Relaxed structures: R-3m KLaTe2(01-12) on P63/mmc MoTe2(0001)

2 cells of KLaTe2(01-12) on 7 of MoTe2(0001), with [20-2-1] along [5-4-10]; the film is strained by +0.0% and −4.7% in the plane and +2.1% along its normal. The learned potential PET-MAD placed the film on the substrate, for up to three pairs of terminations. DFT then relaxed up to 6 Å on each side of the interface, with the rest of the substrate held and the rest of the film rigid, and the same atoms of each slab alone.

The interface (10 K, 10 La, 28 Mo and 76 Te atoms), relaxed in r2SCAN+rVV10:
124
Lattice="-1.7729 9.2123 0 -7.0916 -6.1415 0 0 0 60.48" pbc="T T F"
Te -7.097 -2.047 6.611
Te -3.551 -2.047 6.611
Te -5.324 1.024 6.611
Te -1.778 1.024 6.611
Te -7.097 4.094 6.611
Te -3.551 4.094 6.611
Te -1.778 7.165 6.611
Mo -7.099 -4.094 8.401
Mo -5.326 -1.023 8.401
Mo -1.78 -1.023 8.401
Mo -7.099 2.048 8.401
Mo -3.553 2.048 8.401
Mo -5.326 5.119 8.401
Mo -1.78 5.119 8.401
Te -7.098 -2.047 10.195
Te -3.552 -2.047 10.195
Te -5.325 1.023 10.195
Te -1.779 1.023 10.195
Te -7.098 4.094 10.195
Te -3.552 4.094 10.195
Te -1.779 7.165 10.195
Te -7.092 -4.094 13.672
Te -5.319 -1.024 13.672
Te -1.773 -1.024 13.672
Te -7.092 2.047 13.672
Te -3.546 2.047 13.672
Te -5.319 5.118 13.672
Te -1.773 5.118 13.672
Mo -7.092 -2.047 15.468
Mo -3.546 -2.047 15.468
Mo -5.319 1.024 15.468
Mo -1.773 1.024 15.468
Mo -7.092 4.094 15.468
Mo -3.546 4.094 15.468
Mo -1.773 7.165 15.468
Te -7.092 -4.094 17.263
Te -5.319 -1.024 17.263
Te -1.773 -1.024 17.263
Te -7.092 2.047 17.263
Te -3.546 2.047 17.263
Te -5.319 5.118 17.263
Te -1.773 5.118 17.263
Te -7.092 -2.047 20.792
Te -3.546 -2.047 20.792
Te -5.319 1.024 20.792
Te -1.773 1.024 20.792
Te -7.092 4.094 20.792
Te -3.546 4.094 20.792
Te -1.773 7.165 20.792
Mo -7.092 -4.094 22.588
Mo -5.319 -1.024 22.588
Mo -1.773 -1.024 22.588
Mo -7.092 2.047 22.588
Mo -3.546 2.047 22.588
Mo -5.319 5.118 22.588
Mo -1.773 5.118 22.588
Te -7.092 -2.047 24.383
Te -3.546 -2.047 24.383
Te -5.319 1.024 24.383
Te -1.773 1.024 24.383
Te -7.092 4.094 24.383
Te -3.546 4.094 24.383
Te -1.773 7.165 24.383
Te -3.522 2.048 27.848
Te -7.081 -4.094 27.865
Te -5.306 -1.021 27.853
Te -1.762 -1.024 27.864
Te -7.09 2.059 27.853
Te -5.309 5.119 27.856
Te -1.752 5.124 27.854
Mo -5.309 1.042 29.628
Mo -3.523 4.095 29.637
Mo -3.539 -2.05 29.652
Mo -7.08 -2.043 29.652
Mo -1.764 1.02 29.661
Mo -7.081 4.096 29.658
Mo -1.758 7.163 29.654
Te -7.081 -4.089 31.446
Te -5.309 -0.989 31.42
Te -1.764 -1.037 31.441
Te -7.075 2.049 31.447
Te -3.543 2.057 31.436
Te -5.289 5.109 31.433
Te -1.759 5.118 31.45
Te -4.963 -2.7 34.667
Te -1.774 0.828 34.789
K -7.127 -0.176 35.875
K -3.814 3.171 36.11
La -6.507 -4.527 36.596
La -2.913 -1.408 36.572
Te -1.984 8.207 38.316
Te -5.583 5.218 38.411
Te -4.57 0.451 38.451
Te -1.019 3.534 38.46
La -5.488 -2.065 40.347
La -1.942 1.006 40.347
K -6.376 2.544 40.351
K -2.83 5.614 40.351
Te -6.457 -4.523 42.22
Te -2.911 -1.452 42.22
Te -7.094 -0.213 42.414
Te -3.548 2.858 42.414
La -4.52 0.4 44.282
La -0.974 3.47 44.282
K -5.408 5.008 44.286
K -1.862 8.079 44.286
Te -5.489 -2.058 46.155
Te -1.943 1.013 46.155
Te -6.126 2.251 46.349
Te -2.58 5.322 46.349
K -6.213 -4.81 48.22
K -2.667 -1.739 48.22
La -7.098 -0.206 48.216
La -3.552 2.865 48.216
Te -4.482 0.356 50.055
Te -0.937 3.427 50.055
Te -5.196 4.765 50.257
Te -1.65 7.836 50.257
La -6.038 2.149 52.09
La -2.492 5.22 52.09
K -5.319 -2.259 52.235
K -1.773 0.812 52.235
Te -7.301 0.023 53.916
Te -3.755 3.094 53.916

The strained slab of R-3m KLaTe2(01-12) alone (10 K, 10 La and 20 Te atoms), relaxed in r2SCAN+rVV10:
40
Lattice="-1.7729 9.2123 0 -7.0916 -6.1415 0 0 0 33.6" pbc="T T F"
Te -5.293 -2.268 7.17
Te -1.739 0.791 7.164
K -7.261 0.007 8.8
K -3.711 3.07 8.792
La -6.543 -4.408 8.998
La -2.998 -1.339 8.999
Te -5.6 5.25 10.821
Te -2.056 8.323 10.824
Te -4.566 0.473 11.017
Te -1.021 3.544 11.017
La -5.491 -2.043 12.866
La -1.945 1.028 12.866
K -6.379 2.566 12.87
K -2.833 5.636 12.87
Te -6.46 -4.501 14.739
Te -2.914 -1.43 14.739
Te -7.097 -0.191 14.934
Te -3.551 2.88 14.934
La -4.523 0.422 16.801
La -0.977 3.492 16.801
K -5.411 5.03 16.805
K -1.865 8.101 16.805
Te -5.492 -2.036 18.674
Te -1.946 1.035 18.674
Te -6.129 2.273 18.868
Te -2.583 5.344 18.868
K -6.216 -4.788 20.74
K -2.67 -1.717 20.74
La -7.101 -0.184 20.736
La -3.555 2.886 20.736
Te -4.486 0.378 22.574
Te -0.94 3.449 22.574
Te -5.199 4.787 22.777
Te -1.653 7.858 22.777
La -6.041 2.171 24.609
La -2.495 5.242 24.609
K -5.322 -2.237 24.754
K -1.776 0.834 24.754
Te -7.304 0.045 26.435
Te -3.758 3.116 26.435
